Relaxed crystal structures

Hf12Sn3NbO32 (P1), relaxed in r2SCAN:
{"group": "P1", "cell": {"a": 9.123, "b": 9.197, "c": 9.147, "alpha": 115.74, "beta": 102.26, "gamma": 110.45}, "sites": [["Hf", "1a", 0.4985, 0, 0.4985], ["Hf", "1a", 0.4267, 0.2489, 0.1783], ["Hf", "1a", 0.2516, 0.7488, 1.0005], ["Hf", "1a", 1.0004, -0.002, 0.9956], ["Hf", "1a", 0.9232, 0.2486, 0.6768], ["Hf", "1a", 0.7471, 0.7488, 0.4978], ["Hf", "1a", 0.9965, 0.4995, 0.5005], ["Hf", "1a", 0.9268, 0.7448, 0.1746], ["Hf", "1a", 0.7459, 0.246, 0.9999], ["Hf", "1a", 0.497, 0.4988, 1.0001], ["Hf", "1a", 0.4238, 0.7488, 0.6745], ["Hf", "1a", 0.2478, 0.2506, 0.4999], ["Nb", "1a", 0.6785, -0.0004, 0.1728], ["Sn", "1a", 0.1725, -0.0006, 0.6727], ["Sn", "1a", 0.1726, 0.4984, 0.1742], ["Sn", "1a", 0.6726, 0.4997, 0.6749], ["O", "1a", 0.227, 0.6948, 0.7546], ["O", "1a", 0.5558, 0.303, 0.0327], ["O", "1a", 0.3686, 0.949, 0.65], ["O", "1a", 0.2001, 0.0492, 0.92], ["O", "1a", 0.6201, 0.9718, 0.9204], ["O", "1a", 0.4516, 0.025, 0.148], ["O", "1a", 0.4776, 0.7221, 0.0364], ["O", "1a", 0.803, 0.2777, 0.2575], ["O", "1a", 0.728, 0.6942, 0.2534], ["O", "1a", 0.056, 0.3037, 0.5325], ["O", "1a", 0.8621, 0.9473, 0.1462], ["O", "1a", 0.6982, 0.0505, 0.4217], ["O", "1a", 0.1193, 0.9736, 0.4214], ["O", "1a", 0.9474, 0.0253, 0.651], ["O", "1a", 0.9798, 0.7248, 0.5317], ["O", "1a", 0.3048, 0.2741, 0.7553], ["O", "1a", 0.7258, 0.1955, 0.7553], ["O", "1a", 0.0575, 0.8041, 0.0323], ["O", "1a", 0.8698, 0.4507, 0.6529], ["O", "1a", 0.6996, 0.5505, 0.9216], ["O", "1a", 0.1211, 0.4717, 0.9237], ["O", "1a", 0.9481, 0.5247, 0.1493], ["O", "1a", 0.9789, 0.223, 0.0331], ["O", "1a", 0.3023, 0.7742, 0.2569], ["O", "1a", 0.2252, 0.1921, 0.2527], ["O", "1a", 0.556, 0.8031, 0.531], ["O", "1a", 0.37, 0.4487, 0.1528], ["O", "1a", 0.1977, 0.5469, 0.4201], ["O", "1a", 0.623, 0.4733, 0.4239], ["O", "1a", 0.4483, 0.5265, 0.6509], ["O", "1a", 0.4791, 0.2244, 0.5298], ["O", "1a", 0.8042, 0.7744, 0.7557]]}

Hf12Sn3TcO32 (C2), relaxed in r2SCAN:
{"group": "C2", "cell": {"a": 14.192, "b": 11.446, "c": 9.735, "beta": 132.67}, "sites": [["Hf", "4c", 0.0002, 0, 0.2491], ["Hf", "4c", 0.0003, 0.4997, 0.749], ["Hf", "4c", 0.2477, 0.6773, 0.4998], ["Hf", "4c", 0.2494, 0.6772, 0.9985], ["Hf", "4c", 0.2489, 0.9265, 0.7487], ["Hf", "4c", 0.2497, 0.426, 0.7499], ["Sn", "2a", 0, 0.2528, 0], ["Sn", "2a", 0, 0.7513, 0], ["Sn", "2b", 0, 0.2503, 0.5], ["Tc", "2b", 0, 0.7574, 0.5], ["O", "4c", 0.0825, 0.6425, 0.4506], ["O", "4c", 0.0849, 0.1398, 0.9508], ["O", "4c", 0.0855, 0.6396, 0.9508], ["O", "4c", 0.0856, 0.8876, 0.4721], ["O", "4c", 0.0865, 0.1391, 0.4516], ["O", "4c", 0.087, 0.3889, 0.4739], ["O", "4c", 0.0881, 0.3896, 0.9741], ["O", "4c", 0.0875, 0.8884, 0.9734], ["O", "4c", 0.1615, 0.7808, 0.771], ["O", "4c", 0.1623, 0.2817, 0.7751], ["O", "4c", 0.1625, 0.283, 0.275], ["O", "4c", 0.162, 0.7825, 0.2751], ["O", "4c", 0.1646, 0.033, 0.8041], ["O", "4c", 0.1651, 0.5328, 0.3056], ["O", "4c", 0.166, 0.0331, 0.3048], ["O", "4c", 0.1668, 0.5321, 0.8072]]}

Hf12Sn3TcO32 (C2), relaxed in PBE0:
{"group": "C2", "cell": {"a": 14.189, "b": 11.442, "c": 9.73, "beta": 132.62}, "sites": [["Hf", "4c", 0.0002, 0, 0.2491], ["Hf", "4c", 0.0003, 0.4999, 0.7488], ["Hf", "4c", 0.2477, 0.6765, 0.4998], ["Hf", "4c", 0.2493, 0.6765, 0.9983], ["Hf", "4c", 0.249, 0.9255, 0.7489], ["Hf", "4c", 0.2497, 0.4249, 0.7499], ["Sn", "2a", 0, 0.2527, 0], ["Sn", "2a", 0, 0.7512, 0], ["Sn", "2b", 0, 0.2502, 0.5], ["Tc", "2b", 0, 0.7577, 0.5], ["O", "4c", 0.0821, 0.643, 0.4502], ["O", "4c", 0.0845, 0.14, 0.9502], ["O", "4c", 0.0851, 0.6398, 0.9503], ["O", "4c", 0.085, 0.8872, 0.4723], ["O", "4c", 0.0861, 0.1393, 0.451], ["O", "4c", 0.0867, 0.3888, 0.4739], ["O", "4c", 0.0872, 0.8883, 0.9734], ["O", "4c", 0.0877, 0.3895, 0.9741], ["O", "4c", 0.1609, 0.7803, 0.7698], ["O", "4c", 0.1621, 0.2811, 0.7744], ["O", "4c", 0.1623, 0.2823, 0.2742], ["O", "4c", 0.1618, 0.7819, 0.2744], ["O", "4c", 0.165, 0.0326, 0.8049], ["O", "4c", 0.1655, 0.5323, 0.3064], ["O", "4c", 0.1662, 0.0325, 0.3056], ["O", "4c", 0.1672, 0.5317, 0.808]]}

AuHf12Sn3O32 (P1), relaxed in r2SCAN:
{"group": "P1", "cell": {"a": 9.1, "b": 9.182, "c": 9.195, "alpha": 115.84, "beta": 102.33, "gamma": 110.29}, "sites": [["Hf", "1a", 0.4985, 0, 0.4985], ["Hf", "1a", 0.4252, 0.2542, 0.1782], ["Hf", "1a", 0.2465, 0.7492, 0.9976], ["Hf", "1a", 0.9947, 0.0005, 0.9969], ["Hf", "1a", 0.9245, 0.2477, 0.6752], ["Hf", "1a", 0.7482, 0.7507, 0.4979], ["Hf", "1a", 0.9969, 0.498, 0.4998], ["Hf", "1a", 0.9252, 0.7517, 0.1777], ["Hf", "1a", 0.7482, 0.2495, 0.9966], ["Hf", "1a", 0.499, 0.4987, 0.9983], ["Hf", "1a", 0.4227, 0.7465, 0.6711], ["Hf", "1a", 0.2471, 0.2479, 0.4978], ["Au", "1a", 0.6666, -0.0016, 0.1647], ["Sn", "1a", 0.1739, -0.0003, 0.6761], ["Sn", "1a", 0.1739, 0.5034, 0.1752], ["Sn", "1a", 0.6732, 0.5005, 0.6746], ["O", "1a", 0.2266, 0.6948, 0.7535], ["O", "1a", 0.557, 0.3048, 0.033], ["O", "1a", 0.3691, 0.9494, 0.6501], ["O", "1a", 0.2006, 0.0486, 0.9225], ["O", "1a", 0.6273, 0.9725, 0.9051], ["O", "1a", 0.4535, 0.0283, 0.1521], ["O", "1a", 0.4817, 0.7269, 0.0342], ["O", "1a", 0.8079, 0.2705, 0.2529], ["O", "1a", 0.7269, 0.6934, 0.2531], ["O", "1a", 0.0589, 0.3064, 0.5354], ["O", "1a", 0.8687, 0.9531, 0.1515], ["O", "1a", 0.702, 0.0473, 0.4325], ["O", "1a", 0.1214, 0.9735, 0.4242], ["O", "1a", 0.9505, 0.0264, 0.6546], ["O", "1a", 0.9802, 0.7237, 0.5312], ["O", "1a", 0.3058, 0.2748, 0.7561], ["O", "1a", 0.7273, 0.1997, 0.756], ["O", "1a", 0.0569, 0.8074, 0.0341], ["O", "1a", 0.8709, 0.4512, 0.6524], ["O", "1a", 0.6996, 0.5502, 0.9207], ["O", "1a", 0.1256, 0.4765, 0.9246], ["O", "1a", 0.9485, 0.5282, 0.1512], ["O", "1a", 0.9825, 0.2282, 0.0305], ["O", "1a", 0.3044, 0.7772, 0.2548], ["O", "1a", 0.2265, 0.1946, 0.2532], ["O", "1a", 0.5532, 0.7995, 0.5277], ["O", "1a", 0.371, 0.4515, 0.1521], ["O", "1a", 0.1973, 0.5473, 0.4185], ["O", "1a", 0.6244, 0.4739, 0.4232], ["O", "1a", 0.4478, 0.5251, 0.6498], ["O", "1a", 0.4798, 0.2251, 0.5302], ["O", "1a", 0.8056, 0.7742, 0.7542]]}

Hf12Sn3MoO32 (C2), relaxed in r2SCAN:
{"group": "C2", "cell": {"a": 14.191, "b": 11.457, "c": 9.739, "beta": 132.56}, "sites": [["Hf", "4c", 0, 0, 0.2485], ["Hf", "4c", 0.0003, 0.5005, 0.2495], ["Hf", "4c", 0.2481, 0.4253, 0.7491], ["Hf", "4c", 0.2496, 0.1778, 0.4993], ["Hf", "4c", 0.2498, 0.1775, 0.9997], ["Hf", "4c", 0.25, 0.4272, 0.2491], ["Sn", "2a", 0, 0.2526, 0], ["Sn", "2a", 0, 0.7528, 0], ["Sn", "2b", 0, 0.7531, 0.5], ["Mo", "2b", 0, 0.2542, 0.5], ["O", "4c", 0.0813, 0.1459, 0.4471], ["O", "4c", 0.084, 0.3901, 0.4732], ["O", "4c", 0.0851, 0.1404, 0.9509], ["O", "4c", 0.0846, 0.6401, 0.9502], ["O", "4c", 0.0853, 0.6412, 0.4501], ["O", "4c", 0.0872, 0.3897, 0.9733], ["O", "4c", 0.0867, 0.8904, 0.9736], ["O", "4c", 0.0872, 0.8919, 0.4743], ["O", "4c", 0.1617, 0.2839, 0.2753], ["O", "4c", 0.1623, 0.7832, 0.2756], ["O", "4c", 0.1624, 0.7828, 0.7743], ["O", "4c", 0.1642, 0.5332, 0.8034], ["O", "4c", 0.166, 0.0335, 0.3057], ["O", "4c", 0.1659, 0.0329, 0.8066], ["O", "4c", 0.1661, 0.2817, 0.7783], ["O", "4c", 0.1667, 0.534, 0.3061]]}

AgHf12Sn3O32 (P1), relaxed in r2SCAN:
{"group": "P1", "cell": {"a": 9.101, "b": 9.18, "c": 9.174, "alpha": 115.71, "beta": 102.35, "gamma": 110.36}, "sites": [["Hf", "1a", 0.4985, 0, 0.4985], ["Hf", "1a", 0.4261, 0.2542, 0.1791], ["Hf", "1a", 0.2482, 0.751, 0.9992], ["Hf", "1a", 0.9946, 0.0002, 0.9979], ["Hf", "1a", 0.9251, 0.2481, 0.6761], ["Hf", "1a", 0.7484, 0.7512, 0.4989], ["Hf", "1a", 0.9967, 0.4982, 0.5], ["Hf", "1a", 0.9254, 0.751, 0.1786], ["Hf", "1a", 0.747, 0.2476, 0.9973], ["Hf", "1a", 0.4989, 0.4993, 0.9987], ["Hf", "1a", 0.4235, 0.7467, 0.6732], ["Hf", "1a", 0.2467, 0.2476, 0.4981], ["Ag", "1a", 0.6675, -0.0011, 0.1673], ["Sn", "1a", 0.1745, -0.0002, 0.677], ["Sn", "1a", 0.1737, 0.5025, 0.1756], ["Sn", "1a", 0.6734, 0.5003, 0.6752], ["O", "1a", 0.226, 0.6949, 0.7537], ["O", "1a", 0.5566, 0.3047, 0.0328], ["O", "1a", 0.3704, 0.95, 0.652], ["O", "1a", 0.2009, 0.0484, 0.9233], ["O", "1a", 0.6266, 0.9719, 0.91], ["O", "1a", 0.452, 0.0284, 0.1532], ["O", "1a", 0.4804, 0.7265, 0.0329], ["O", "1a", 0.8062, 0.2714, 0.2534], ["O", "1a", 0.7265, 0.6933, 0.2535], ["O", "1a", 0.0587, 0.3065, 0.5355], ["O", "1a", 0.871, 0.9532, 0.1534], ["O", "1a", 0.7021, 0.0472, 0.4314], ["O", "1a", 0.1224, 0.9733, 0.425], ["O", "1a", 0.9508, 0.0265, 0.6551], ["O", "1a", 0.9803, 0.7241, 0.5317], ["O", "1a", 0.3056, 0.2747, 0.7567], ["O", "1a", 0.7273, 0.1983, 0.7559], ["O", "1a", 0.0568, 0.8067, 0.0346], ["O", "1a", 0.8709, 0.451, 0.6529], ["O", "1a", 0.6999, 0.55, 0.9215], ["O", "1a", 0.1259, 0.4766, 0.9252], ["O", "1a", 0.9479, 0.5267, 0.1519], ["O", "1a", 0.982, 0.2275, 0.0309], ["O", "1a", 0.3041, 0.7764, 0.2556], ["O", "1a", 0.2269, 0.195, 0.2538], ["O", "1a", 0.5539, 0.8005, 0.5296], ["O", "1a", 0.3712, 0.4515, 0.1528], ["O", "1a", 0.198, 0.5475, 0.4197], ["O", "1a", 0.6249, 0.4745, 0.4242], ["O", "1a", 0.4478, 0.5247, 0.6507], ["O", "1a", 0.4798, 0.2251, 0.5309], ["O", "1a", 0.8054, 0.7742, 0.755]]}

Hf12Sn3IrO32 (C2), relaxed in r2SCAN:
{"group": "C2", "cell": {"a": 14.171, "b": 11.444, "c": 9.72, "beta": 132.47}, "sites": [["Hf", "4c", 0.0002, 0, 0.7523], ["Hf", "4c", 0.0005, 0.4995, 0.7491], ["Hf", "4c", 0.248, 0.6768, 0.5005], ["Hf", "4c", 0.2495, 0.4246, 0.7499], ["Hf", "4c", 0.2492, 0.6763, 0.998], ["Hf", "4c", 0.2489, 0.9252, 0.7493], ["Sn", "2a", 0, 0.2527, 0], ["Sn", "2a", 0, 0.7508, 0], ["Sn", "2b", 0, 0.2497, 0.5], ["Ir", "2b", 0, 0.7595, 0.5], ["O", "4c", 0.0811, 0.6438, 0.45], ["O", "4c", 0.0844, 0.1391, 0.9503], ["O", "4c", 0.0841, 0.8868, 0.4712], ["O", "4c", 0.0853, 0.6389, 0.9509], ["O", "4c", 0.0865, 0.1384, 0.4513], ["O", "4c", 0.0869, 0.389, 0.474], ["O", "4c", 0.0883, 0.3894, 0.9744], ["O", "4c", 0.0877, 0.8877, 0.9736], ["O", "4c", 0.1621, 0.2807, 0.7746], ["O", "4c", 0.1615, 0.2828, 0.2751], ["O", "4c", 0.1616, 0.7819, 0.2754], ["O", "4c", 0.1643, 0.0319, 0.8036], ["O", "4c", 0.1649, 0.7788, 0.7739], ["O", "4c", 0.1665, 0.0324, 0.3053], ["O", "4c", 0.1655, 0.5322, 0.307], ["O", "4c", 0.1673, 0.531, 0.8081]]}

Hf12Sn3TaO32 (C2), relaxed in r2SCAN:
{"group": "C2", "cell": {"a": 14.309, "b": 11.49, "c": 9.781, "beta": 133.02}, "sites": [["Hf", "4c", 0.0021, 0, 0.7556], ["Hf", "4c", 0.0039, 0.5045, 0.7515], ["Hf", "4c", 0.2481, 0.1796, 0.0025], ["Hf", "4c", 0.2477, 0.4339, 0.2465], ["Hf", "4c", 0.2484, 0.6807, 0.5023], ["Hf", "4c", 0.2494, 0.9287, 0.254], ["Sn", "2a", 0, 0.2558, 0], ["Sn", "2a", 0, 0.7475, 0], ["Sn", "2b", 0, 0.7595, 0.5], ["Ta", "2b", 0, 0.2533, 0.5], ["O", "4c", 0.08, 0.3931, 0.4713], ["O", "4c", 0.082, 0.1436, 0.9469], ["O", "4c", 0.0819, 0.1508, 0.4514], ["O", "4c", 0.0839, 0.647, 0.4484], ["O", "4c", 0.0867, 0.3914, 0.9712], ["O", "4c", 0.0883, 0.8968, 0.4763], ["O", "4c", 0.092, 0.8941, 0.9763], ["O", "4c", 0.0965, 0.6354, 0.9558], ["O", "4c", 0.1566, 0.2836, 0.766], ["O", "4c", 0.1619, 0.0366, 0.8011], ["O", "4c", 0.1632, 0.2873, 0.2744], ["O", "4c", 0.1631, 0.5379, 0.3038], ["O", "4c", 0.164, 0.0374, 0.304], ["O", "4c", 0.1637, 0.788, 0.7755], ["O", "4c", 0.1668, 0.5371, 0.8004], ["O", "4c", 0.1714, 0.7902, 0.2893]]}

Hf12Sn3TaO32 (P1), relaxed in r2SCAN0:
{"group": "P1", "cell": {"a": 9.075, "b": 9.158, "c": 9.105, "alpha": 115.74, "beta": 102.35, "gamma": 110.34}, "sites": [["Hf", "1a", 0.4985, 0, 0.4985], ["Hf", "1a", 0.4262, 0.2497, 0.1778], ["Hf", "1a", 0.2509, 0.748, 1.0003], ["Hf", "1a", 0.9995, -0.0015, 0.9959], ["Hf", "1a", 0.9232, 0.2483, 0.6758], ["Hf", "1a", 0.7479, 0.7491, 0.4984], ["Hf", "1a", 0.9969, 0.5, 0.5004], ["Hf", "1a", 0.9265, 0.7464, 0.1748], ["Hf", "1a", 0.7472, 0.2479, 1.0002], ["Hf", "1a", 0.497, 0.4989, 0.9996], ["Hf", "1a", 0.4242, 0.749, 0.6745], ["Hf", "1a", 0.2485, 0.2504, 0.5002], ["Ta", "1a", 0.6766, 0.0007, 0.1717], ["Sn", "1a", 0.1727, -0.0003, 0.6731], ["Sn", "1a", 0.1726, 0.4991, 0.1743], ["Sn", "1a", 0.6726, 0.4999, 0.6747], ["O", "1a", 0.2271, 0.6947, 0.7543], ["O", "1a", 0.5556, 0.3036, 0.0323], ["O", "1a", 0.3682, 0.9493, 0.6502], ["O", "1a", 0.2, 0.0494, 0.9196], ["O", "1a", 0.6213, 0.973, 0.9207], ["O", "1a", 0.453, 0.0255, 0.148], ["O", "1a", 0.4785, 0.7235, 0.0372], ["O", "1a", 0.803, 0.2781, 0.2567], ["O", "1a", 0.7275, 0.6934, 0.2528], ["O", "1a", 0.0565, 0.3048, 0.5326], ["O", "1a", 0.8622, 0.9475, 0.1463], ["O", "1a", 0.6982, 0.0496, 0.4211], ["O", "1a", 0.1198, 0.9737, 0.4224], ["O", "1a", 0.9484, 0.0256, 0.6512], ["O", "1a", 0.9808, 0.7263, 0.5324], ["O", "1a", 0.304, 0.273, 0.7547], ["O", "1a", 0.7256, 0.1954, 0.7543], ["O", "1a", 0.0577, 0.8051, 0.0323], ["O", "1a", 0.8692, 0.4508, 0.6525], ["O", "1a", 0.6994, 0.5503, 0.9204], ["O", "1a", 0.1215, 0.472, 0.924], ["O", "1a", 0.949, 0.5256, 0.149], ["O", "1a", 0.9801, 0.225, 0.0334], ["O", "1a", 0.3018, 0.7735, 0.2562], ["O", "1a", 0.225, 0.192, 0.2523], ["O", "1a", 0.5561, 0.8037, 0.5311], ["O", "1a", 0.3691, 0.4489, 0.1525], ["O", "1a", 0.1981, 0.5478, 0.4195], ["O", "1a", 0.6229, 0.4735, 0.4244], ["O", "1a", 0.4489, 0.5265, 0.6509], ["O", "1a", 0.48, 0.2257, 0.5301], ["O", "1a", 0.8035, 0.7733, 0.7551]]}

PtHf12Sn3O32 (C2), relaxed in r2SCAN:
{"group": "C2", "cell": {"a": 14.187, "b": 11.431, "c": 9.733, "beta": 132.61}, "sites": [["Pt", "2a", 0, 0, 0], ["Hf", "4c", 0.0005, 0.2397, 0.2526], ["Hf", "4c", 0.0005, 0.7394, 0.2475], ["Hf", "4c", 0.2475, 0.9173, 0.0007], ["Hf", "4c", 0.2493, 0.665, 0.2491], ["Hf", "4c", 0.249, 0.9165, 0.498], ["Hf", "4c", 0.2499, 0.1666, 0.2496], ["Sn", "2a", 0, 0.4886, 0], ["Sn", "2b", 0, 0.4924, 0.5], ["Sn", "2b", 0, 0.9904, 0.5], ["O", "4c", 0.0833, 0.8811, 0.9526], ["O", "4c", 0.0848, 0.3791, 0.4508], ["O", "4c", 0.0858, 0.1257, 0.9712], ["O", "4c", 0.0857, 0.8785, 0.4512], ["O", "4c", 0.0869, 0.3774, 0.9521], ["O", "4c", 0.087, 0.6273, 0.9738], ["O", "4c", 0.088, 0.1275, 0.4739], ["O", "4c", 0.0888, 0.6291, 0.4746], ["O", "4c", 0.1614, 0.5231, 0.7745], ["O", "4c", 0.1621, 0.0215, 0.7749], ["O", "4c", 0.162, 0.5209, 0.275], ["O", "4c", 0.163, 0.0195, 0.2713], ["O", "4c", 0.1647, 0.2723, 0.3042], ["O", "4c", 0.1651, 0.7722, 0.8071], ["O", "4c", 0.1656, 0.2722, 0.8045], ["O", "4c", 0.1673, 0.7713, 0.3078]]}
